Relaxed point defects in SiBe4N4 (Pnnm)

Each is one defect in a periodic cell, named by the atoms that it adds and removes. Nearby atoms may have rearranged, and its site needn't be the most stable one. Unless it was free, the lattice is the bulk crystal's, which may come from another functional.

One interstitial Cu atom (Be96CuN96Si24, charge -2, atomic moments summing to 0.6 μB), loosely relaxed in r2SCAN:
217
Lattice="9.8887 0 0 4.9443 0 -8.5728 0 19.0507 0" pbc="T T T"
Be 6.628 0.779 -8.571
Be 11.561 0.782 -8.555
N 6.603 2.508 -8.568
Si 14.802 2.888 -8.561
N 9.902 4.665 -8.571
Be 9.889 6.602 -8.561
Be 8.335 10.256 -8.571
Be 8.189 14.588 -8.568
Si 9.935 16.103 -8.568
N 8.256 16.522 -8.568
N 13.188 16.627 -8.571
Be 8.226 18.238 -8.567
Be 13.144 18.263 -8.561
N 9.887 19.018 -8.571
Be 11.599 4.601 -8.502
Be 13.241 14.14 -8.539
Cu 14.374 8.282 -8.232
N 4.193 6.657 -7.151
Be 5.695 13.992 -7.204
Be 12.398 16.076 -7.189
Be 9.061 0.682 -7.141
Be 13.98 0.687 -7.135
N 4.12 2.35 -7.139
N 9.064 2.381 -7.142
Be 7.433 2.802 -7.132
Be 12.332 2.955 -7.11
N 12.365 4.633 -7.131
N 7.424 4.826 -7.144
Be 9.103 4.968 -7.147
Be 13.936 4.991 -7.12
Si 7.385 6.569 -7.138
N 9.059 6.982 -7.139
Si 12.436 7.176 -7.093
Be 9.147 8.71 -7.133
N 7.467 9.523 -7.134
Be 5.733 10.362 -7.062
Be 10.668 10.443 -7.125
N 12.336 10.384 -7.115
N 5.802 12.095 -7.108
N 10.63 12.175 -7.147
Si 12.379 12.23 -7.132
Si 7.468 12.504 -7.142
Be 10.709 13.97 -7.149
N 7.408 14.235 -7.148
N 12.364 14.162 -7.146
Be 7.404 16.177 -7.149
N 10.748 16.635 -7.145
N 5.786 16.677 -7.141
Be 5.792 18.35 -7.14
Be 10.754 18.316 -7.145
N 7.426 19.045 -7.143
N 12.363 19.027 -7.138
Be 13.178 9.084 -6.851
Be 11.569 4.806 -5.781
Be 6.63 0.776 -5.712
Be 11.572 0.76 -5.724
N 11.522 2.397 -5.696
N 6.596 2.496 -5.714
Si 4.912 2.907 -5.716
Si 9.911 2.918 -5.716
Be 6.646 4.458 -5.716
N 4.977 4.626 -5.69
N 9.885 4.658 -5.715
Be 4.959 6.543 -5.719
Be 9.849 6.568 -5.704
N 6.573 7.12 -5.706
Be 6.547 8.822 -5.713
N 9.929 9.5 -5.717
N 4.9 9.618 -5.663
Be 8.263 10.229 -5.733
N 8.27 11.937 -5.715
Be 4.979 12.513 -5.69
Be 9.88 12.498 -5.708
N 4.951 14.369 -5.72
N 9.871 14.375 -5.71
Be 13.143 14.445 -5.744
Be 8.187 14.593 -5.725
Si 4.972 16.102 -5.727
Si 9.934 16.104 -5.722
N 3.31 16.521 -5.727
N 8.253 16.515 -5.721
Be 8.228 18.233 -5.72
Be 13.15 18.214 -5.731
N 4.952 19.043 -5.709
N 9.878 19.004 -5.716
N 11.455 6.936 -5.631
Be 11.52 8.692 -5.557
N 3.375 12.094 -5.605
Be 3.315 10.457 -5.507
Be 4.143 8.722 -4.35
Be 4.09 0.678 -4.293
Be 9.048 0.678 -4.292
N 4.098 2.367 -4.284
N 9.049 2.378 -4.295
Be 7.419 2.829 -4.291
Be 12.341 2.884 -4.336
N 2.502 4.778 -4.269
N 7.431 4.813 -4.283
Be 4.179 4.932 -4.286
Be 9.102 4.956 -4.291
Si 7.38 6.553 -4.282
N 4.109 6.987 -4.296
N 9.047 6.98 -4.276
Be 9.113 8.708 -4.334
N 7.414 9.531 -4.311
Be 5.702 10.379 -4.284
Be 10.694 10.352 -4.31
N 5.8 12.096 -4.268
N 10.739 12.084 -4.296
Si 7.462 12.513 -4.305
Be 5.729 14.071 -4.285
Be 10.655 14.092 -4.282
N 7.406 14.247 -4.293
N 12.33 14.286 -4.26
Be 2.49 16.141 -4.308
Be 7.428 16.183 -4.288
N 10.738 16.646 -4.286
N 5.794 16.65 -4.29
Be 5.793 18.342 -4.289
Be 10.742 18.331 -4.284
N 2.48 19.014 -4.274
N 7.421 19.035 -4.285
Si 2.459 6.504 -4.239
N 2.454 9.556 -4.242
Si 2.506 12.564 -4.232
N 9.894 0 -2.862
Be 1.692 0.785 -2.874
N 1.648 2.512 -2.855
N 6.587 2.514 -2.862
Si 4.909 2.917 -2.86
Si 9.863 2.905 -2.868
Be 6.645 4.448 -2.859
N 4.965 4.659 -2.852
N 9.908 4.654 -2.87
Be 4.938 6.632 -2.865
Be 9.891 6.586 -2.859
N 6.573 7.112 -2.855
Be 1.648 8.807 -2.859
Be 6.545 8.828 -2.909
N 4.953 9.537 -2.858
N 9.881 9.517 -2.895
Be 8.237 10.282 -2.94
N 8.276 11.954 -2.891
Be 4.961 12.462 -2.856
Be 9.905 12.474 -2.878
N 4.93 14.378 -2.859
Be 8.189 14.602 -2.861
Si 4.99 16.118 -2.856
N 3.312 16.518 -2.851
N 8.256 16.514 -2.853
Be 3.264 18.231 -2.862
N 4.952 19.036 -2.855
Be 6.628 0.785 -2.85
Be 1.716 4.437 -2.847
N 11.523 7.104 -2.84
Be 3.342 10.241 -2.832
N 3.338 11.958 -2.84
N 9.87 14.368 -2.848
Be 3.241 14.62 -2.839
Si 9.935 16.108 -2.848
Be 8.206 18.23 -2.846
Be 8.943 8.694 -1.728
Be 9.085 4.863 -1.458
N 7.418 9.558 -1.499
Be 5.738 10.366 -1.461
Be 10.762 10.377 -1.533
N 0.881 12.099 -1.493
Si 7.452 12.524 -1.483
N 7.418 0 -1.444
Be 4.108 0.677 -1.429
Be 9.039 0.686 -1.433
N 4.107 2.375 -1.428
N 9.044 2.383 -1.434
Be 2.48 2.811 -1.429
Be 7.388 2.833 -1.398
N 2.5 4.815 -1.425
N 7.427 4.795 -1.428
Be 4.18 4.984 -1.427
Si 7.38 6.522 -1.424
Si 2.453 6.556 -1.417
N 4.122 6.982 -1.431
N 9.05 6.982 -1.441
Be 4.167 8.716 -1.449
N 2.532 9.518 -1.445
N 5.789 12.078 -1.434
Si 2.533 12.526 -1.425
Be 10.635 13.997 -1.376
Be 5.73 14.08 -1.428
N 2.459 14.253 -1.42
N 7.402 14.253 -1.443
Be 7.45 16.126 -1.372
Be 2.464 16.177 -1.416
N 5.8 16.647 -1.426
N 0.845 16.68 -1.431
Be 5.808 18.335 -1.425
Be 0.851 18.355 -1.43
N 2.482 19.046 -1.43
Be 6.564 8.785 -0.166
N 0.215 9.996 -0.064
Be 8.277 10.315 -0.054
N 8.323 12.093 -0.089
N 0.021 0.023 -0.005
N 6.575 2.441 -0.008
Si 4.943 2.921 -0.002
Be 1.732 4.415 -0.002
N 0.032 4.609 -0.043
Be 0.068 6.276 -0.004
N 1.637 7.12 -0.002
N 6.551 7.085 -0.024
Be 1.733 8.932 -0.007
N 4.992 9.53 -0.009
Be 0.103 11.821 -0.03
N 3.319 11.942 -0.003
Be 4.938 12.494 -0.011
N 4.928 14.374 -0.011
N 0.006 14.453 -0.002
Si 9.877 16.146 0

One interstitial Cu atom (Be96CuN96Si24, atomic moments summing to 0.6 μB), loosely relaxed in r2SCAN:
217
Lattice="9.8887 0 0 4.9443 0 -8.5728 0 19.0507 0" pbc="T T T"
Si 14.798 2.952 -8.565
Be 11.594 4.513 -8.572
N 9.913 4.678 -8.569
N 6.565 7.138 -8.559
Be 6.528 8.875 -8.554
Be 13.142 18.237 -8.572
Cu 8.852 8.697 -7.524
Be 9.031 0.695 -7.165
Be 13.991 0.69 -7.151
N 9.047 2.386 -7.152
Be 12.363 2.797 -7.165
Si 12.299 6.602 -7.169
N 13.975 7.014 -7.159
Be 14.011 8.753 -7.166
N 12.351 9.561 -7.165
Be 10.665 10.326 -7.223
Be 5.687 10.388 -7.17
N 5.739 12.118 -7.165
N 10.704 12.065 -7.164
Si 7.426 12.485 -7.162
Si 12.375 12.491 -7.166
Be 5.691 14.024 -7.162
Be 10.634 14.034 -7.163
N 7.378 14.231 -7.16
N 12.318 14.232 -7.161
Be 7.409 16.168 -7.159
Be 12.35 16.18 -7.156
N 5.779 16.652 -7.158
N 10.719 16.659 -7.156
Be 5.787 18.338 -7.161
Be 10.729 18.351 -7.155
N 7.41 19.046 -7.154
N 13.992 2.387 -7.143
Be 7.411 2.908 -7.144
N 7.426 4.793 -7.138
N 12.368 4.86 -7.138
Be 4.169 5.04 -7.146
Be 9.142 5.073 -7.107
Si 7.368 6.536 -7.141
N 9.065 6.824 -7.124
N 7.209 9.687 -7.141
N 12.358 19.046 -7.15
Be 9.756 7.784 -5.869
N 11.458 7.188 -5.759
Be 6.507 8.861 -5.763
Be 8.213 10.229 -5.77
N 9.885 0.013 -5.716
Be 6.601 0.786 -5.745
Be 11.589 0.777 -5.717
N 6.575 2.509 -5.719
N 11.557 2.499 -5.719
Si 9.883 2.866 -5.731
Si 4.904 2.951 -5.713
Be 11.654 4.397 -5.715
Be 6.639 4.502 -5.704
N 9.914 4.598 -5.67
N 4.963 4.684 -5.72
Be 4.908 6.689 -5.72
N 6.562 7.141 -5.732
Be 11.604 8.919 -5.716
N 4.893 9.54 -5.723
Be 3.342 10.276 -5.723
N 8.251 11.935 -5.739
N 13.19 11.96 -5.734
Be 4.928 12.448 -5.732
Be 9.88 12.404 -5.736
N 4.905 14.373 -5.73
N 9.851 14.37 -5.734
Be 8.17 14.55 -5.735
Be 13.111 14.564 -5.734
Si 4.969 16.106 -5.731
Si 9.909 16.107 -5.729
N 8.239 16.532 -5.729
N 13.185 16.525 -5.729
Be 8.199 18.248 -5.73
Be 13.161 18.238 -5.722
N 4.943 19.041 -5.725
N 9.921 9.506 -5.644
Be 10.223 6.086 -5.101
N 9.083 7.16 -4.369
N 7.412 0.011 -4.293
Be 4.101 0.693 -4.29
Be 9.038 0.68 -4.283
N 4.113 2.378 -4.286
N 9.042 2.421 -4.274
Be 7.366 2.691 -4.285
Be 2.494 2.872 -4.266
N 2.539 4.751 -4.276
N 7.432 4.876 -4.29
Be 4.184 5.055 -4.291
Si 12.214 6.516 -4.256
Si 7.428 6.611 -4.325
N 4.045 6.974 -4.303
Be 4.111 8.724 -4.307
N 7.401 9.57 -4.295
N 12.363 9.567 -4.294
Be 5.715 10.344 -4.307
Be 10.698 10.345 -4.269
N 5.764 12.08 -4.314
N 10.711 12.076 -4.305
Si 2.493 12.502 -4.305
Si 7.438 12.488 -4.312
Be 5.701 14.042 -4.307
Be 10.637 14.038 -4.307
N 7.381 14.231 -4.307
N 12.32 14.24 -4.306
Be 7.411 16.178 -4.304
Be 12.352 16.177 -4.303
N 5.78 16.656 -4.301
N 10.721 16.659 -4.301
Be 5.788 18.347 -4.296
Be 10.733 18.347 -4.293
N 12.363 19.039 -4.293
Be 9.011 4.565 -4.236
Be 9.034 8.871 -4.184
N 9.881 0.004 -2.865
Be 1.694 0.779 -2.857
N 6.578 2.508 -2.852
Si 4.91 2.954 -2.861
Be 1.704 4.487 -2.851
Be 6.645 4.528 -2.871
N 4.973 4.688 -2.86
Be 4.926 6.681 -2.882
Be 9.934 6.681 -2.927
N 6.588 7.139 -2.898
Be 6.569 8.844 -2.897
N 4.939 9.541 -2.914
Be 3.321 10.261 -2.895
N 3.307 11.96 -2.879
N 8.248 11.968 -2.873
Be 9.88 12.426 -2.879
Be 4.936 12.451 -2.89
N 4.907 14.373 -2.88
N 9.851 14.375 -2.879
Be 3.224 14.574 -2.879
Be 8.171 14.565 -2.88
Si 4.97 16.108 -2.871
Si 9.91 16.111 -2.873
N 3.296 16.523 -2.873
N 8.238 16.53 -2.873
Be 3.268 18.237 -2.866
Be 8.198 18.243 -2.857
N 4.942 19.041 -2.861
Be 6.6 0.781 -2.841
N 1.657 2.49 -2.847
Si 9.883 2.885 -2.809
N 9.896 4.62 -2.843
N 1.655 7.196 -2.794
Be 1.641 8.867 -2.831
N 9.879 9.585 -2.842
Be 8.236 10.289 -2.825
Si 7.38 6.582 -1.458
N 9.056 6.992 -1.472
Be 4.198 8.767 -1.472
N 2.457 9.593 -1.452
N 7.431 9.553 -1.475
Be 5.747 10.394 -1.507
N 5.774 12.118 -1.473
Si 2.487 12.515 -1.461
N 2.432 14.25 -1.451
Be 4.095 0.697 -1.434
Be 9.031 0.683 -1.415
N 4.104 2.394 -1.433
N 9.038 2.369 -1.406
Be 2.475 2.851 -1.419
Be 7.411 2.879 -1.432
N 7.435 4.836 -1.436
N 2.492 4.853 -1.428
Be 4.182 5.027 -1.433
Be 9.124 5.034 -1.438
Si 2.454 6.604 -1.408
N 4.13 7.009 -1.429
Be 9.085 8.747 -1.449
Be 10.651 10.368 -1.442
N 10.704 12.097 -1.446
Si 7.443 12.523 -1.449
Be 5.694 14.031 -1.449
Be 10.635 14.043 -1.449
N 7.383 14.256 -1.446
Be 2.464 16.166 -1.442
Be 7.408 16.164 -1.443
N 0.832 16.657 -1.443
N 5.777 16.653 -1.441
Be 0.842 18.347 -1.433
Be 5.78 18.337 -1.429
N 2.47 19.044 -1.435
N 7.407 19.039 -1.431
N 5.033 9.691 -0.185
Be 6.56 8.867 -0.084
Be 3.29 10.327 -0.134
Be 1.673 0.802 -0.003
Be 6.614 0.793 -0.016
N 1.636 2.523 0
N 6.582 2.517 -0.006
Si 4.911 2.952 -0.006
Be 1.698 4.508 -0.007
N 0.012 4.687 -0.002
Be 4.951 6.621 -0.002
Be 9.872 6.684 -0.017
N 6.569 7.15 -0.037
N 9.844 9.546 -0.03
Be 8.252 10.253 -0.027
N 3.298 11.982 -0.031
N 8.24 11.954 -0.024
Be 4.942 12.404 -0.029
Be 9.867 12.451 -0.022
N 4.908 14.372 -0.018
N 9.848 14.375 -0.02
Be 3.227 14.553 -0.014
Be 8.166 14.573 -0.011
Si 0.022 16.108 -0.014
Si 4.965 16.106 -0.014
N 3.293 16.526 -0.013
N 8.237 16.524 -0.01
Be 3.253 18.239 -0.015
N 4.939 19.048 -0.006
N 9.884 19.04 -0.005

One interstitial Cu atom (Be96CuN96Si24, charge +2, atomic moments summing to 0.9 μB), loosely relaxed in r2SCAN:
217
Lattice="9.8887 0 0 4.9443 0 -8.5728 0 19.0507 0" pbc="T T T"
Be 6.323 5.338 -8.564
Cu 7.698 3.775 -8.549
N 9.063 2.323 -7.159
Be 12.376 2.865 -7.151
Be 4.182 5.033 -7.185
N 7.419 5.064 -7.164
Be 9.177 5.134 -7.168
N 7.388 14.222 -7.151
N 12.338 14.226 -7.15
Be 10.783 18.299 -7.151
N 7.402 0.072 -7.118
Be 9.153 0.631 -7.135
Be 13.959 0.688 -7.137
Be 7.354 1.98 -7.106
N 13.999 2.372 -7.147
N 12.379 4.865 -7.148
Si 12.337 6.603 -7.142
Si 7.441 6.781 -7.105
N 9.114 7.108 -7.139
N 13.996 7.069 -7.131
Be 9.129 8.822 -7.099
N 7.422 9.54 -7.145
N 12.366 9.567 -7.132
Be 5.743 10.342 -7.1
Be 10.72 10.372 -7.132
N 5.777 12.049 -7.149
N 10.728 12.075 -7.149
Si 7.446 12.481 -7.147
Si 12.402 12.491 -7.149
Be 5.709 14.039 -7.148
Be 10.654 14.027 -7.15
Be 12.367 16.139 -7.146
Be 7.421 16.16 -7.148
N 5.791 16.643 -7.136
N 10.737 16.628 -7.146
Be 5.742 18.312 -7.083
N 12.365 19.027 -7.145
Be 4.081 8.788 -7.027
Be 6.68 4.484 -5.787
Be 11.57 0.807 -5.734
N 6.573 2.468 -5.714
N 11.517 2.542 -5.728
Si 4.912 2.949 -5.725
Si 9.836 2.965 -5.729
Be 11.595 4.504 -5.717
N 4.978 4.689 -5.736
N 9.9 4.706 -5.734
Be 4.95 6.665 -5.726
Be 9.91 6.698 -5.695
N 11.531 7.147 -5.71
N 6.577 7.19 -5.689
Be 11.521 8.847 -5.701
Be 6.563 8.871 -5.661
N 4.939 9.568 -5.698
N 9.895 9.567 -5.709
Be 3.306 10.286 -5.679
Be 8.263 10.267 -5.693
N 8.257 11.946 -5.716
N 3.315 11.957 -5.712
Be 4.947 12.432 -5.719
Be 9.89 12.434 -5.723
N 4.918 14.35 -5.72
N 9.856 14.351 -5.723
Be 8.176 14.542 -5.722
Be 13.123 14.55 -5.719
Si 4.975 16.083 -5.711
Si 9.915 16.084 -5.725
N 3.304 16.506 -5.717
N 8.245 16.524 -5.723
Be 8.203 18.237 -5.694
Be 13.14 18.217 -5.71
N 4.932 19.021 -5.694
N 9.891 19.023 -5.725
Be 6.521 0.742 -5.558
Be 4.088 0.699 -4.297
Be 9.033 0.7 -4.288
N 4.096 2.4 -4.289
N 9.041 2.401 -4.296
Be 7.408 2.881 -4.298
Be 12.353 2.884 -4.287
N 2.494 4.831 -4.264
N 7.437 4.835 -4.312
Be 4.187 5.021 -4.294
Be 9.131 5.023 -4.286
Si 7.39 6.575 -4.287
Si 12.334 6.571 -4.29
N 4.116 7.006 -4.292
N 9.061 7.008 -4.286
Be 4.151 8.74 -4.29
Be 9.097 8.741 -4.287
N 2.475 9.561 -4.29
N 7.42 9.563 -4.287
Be 5.714 10.38 -4.268
Be 10.661 10.379 -4.307
N 5.775 12.083 -4.287
N 10.719 12.083 -4.292
Si 2.503 12.501 -4.287
Si 7.447 12.5 -4.291
Be 5.703 14.025 -4.287
Be 10.648 14.025 -4.292
N 7.387 14.235 -4.292
N 12.332 14.235 -4.288
Be 7.417 16.144 -4.291
Be 12.361 16.144 -4.289
N 5.784 16.627 -4.281
N 10.728 16.628 -4.298
Be 10.712 18.298 -4.347
N 7.402 19.03 -4.27
N 12.346 19.031 -4.312
Be 5.767 18.296 -4.232
Be 11.469 0.744 -3.021
N 6.577 2.54 -2.858
N 11.519 2.471 -2.87
Si 9.856 2.949 -2.858
Si 4.896 2.96 -2.856
Be 6.651 4.504 -2.862
Be 4.964 6.695 -2.881
Be 9.895 6.661 -2.852
N 6.585 7.147 -2.868
N 11.523 7.182 -2.885
Be 6.576 8.848 -2.877
Be 11.51 8.867 -2.914
N 4.95 9.566 -2.869
N 9.885 9.566 -2.879
Be 3.318 10.267 -2.884
Be 8.249 10.286 -2.898
N 3.313 11.946 -2.861
N 8.26 11.957 -2.865
Be 4.946 12.435 -2.856
Be 9.892 12.432 -2.86
N 9.863 14.35 -2.859
N 4.912 14.351 -2.857
Be 3.231 14.543 -2.857
Be 8.179 14.549 -2.861
Si 4.971 16.083 -2.855
Si 9.919 16.083 -2.869
N 3.301 16.523 -2.857
N 8.249 16.505 -2.862
Be 3.258 18.236 -2.886
Be 8.196 18.217 -2.871
N 4.948 19.019 -2.859
N 9.877 19.023 -2.888
Be 6.626 0.805 -2.85
Be 1.736 4.471 -2.786
N 4.955 4.702 -2.846
N 9.922 4.689 -2.843
Be 9.026 8.787 -1.553
N 2.46 0.067 -1.467
Be 4.212 0.63 -1.453
Be 2.421 1.998 -1.478
Si 2.495 6.765 -1.467
Be 4.179 8.82 -1.482
Be 10.688 10.343 -1.479
Be 10.686 18.31 -1.501
Be 9.015 0.688 -1.447
N 4.128 2.314 -1.432
N 9.052 2.371 -1.44
Be 7.431 2.864 -1.432
N 7.435 4.864 -1.431
N 2.477 5.041 -1.401
Be 9.128 5.033 -1.394
Be 4.23 5.119 -1.411
Si 7.393 6.602 -1.436
N 4.165 7.104 -1.44
N 9.052 7.068 -1.447
N 2.477 9.541 -1.433
N 7.422 9.566 -1.446
Be 5.773 10.371 -1.444
N 0.832 12.049 -1.429
N 5.783 12.074 -1.429
Si 2.502 12.481 -1.431
Si 7.457 12.49 -1.43
Be 5.71 14.027 -1.429
Be 10.654 14.039 -1.431
N 2.443 14.222 -1.429
N 7.393 14.226 -1.429
Be 7.422 16.138 -1.434
Be 2.476 16.159 -1.432
N 0.846 16.641 -1.443
N 5.792 16.627 -1.431
Be 5.839 18.298 -1.43
N 7.421 19.026 -1.437
Be 1.542 0.588 -0.013
Be 6.681 0.765 -0.005
N 1.596 2.221 -0.01
N 6.636 2.474 -0.005
Si 0.007 2.897 -0.008
Si 4.983 2.861 -0.01
N 4.955 4.6 -0.003
Be 6.639 4.558 -0.004
N 9.875 4.605 -0.002
Be 4.964 7.09 -0.004
N 1.624 7.168 -0.003
N 6.608 7.182 -0.004
Be 9.802 7.396 -0.003
Be 1.668 8.91 -0.005
Be 6.614 8.878 -0.004
N 9.877 9.418 -0.002
N 4.964 9.538 -0.004
Be 8.283 10.242 -0.003
Be 3.349 10.262 -0.003
N 3.319 11.939 -0.002
N 8.273 11.929 -0.003
Be 0.009 12.422 -0.003
Be 4.952 12.422 -0.003
N 4.913 14.357 -0.003
N 9.87 14.359 -0.003
Be 3.236 14.53 -0.003
Be 8.186 14.563 -0.003
Si 0.039 16.098 -0.003
Si 4.976 16.091 -0.002
N 3.304 16.542 -0.004
N 8.251 16.495 -0.004
Be 3.321 18.242 -0.007
Be 8.239 18.2 -0.004
N 4.957 19.002 -0.004
N 9.857 18.967 -0.005
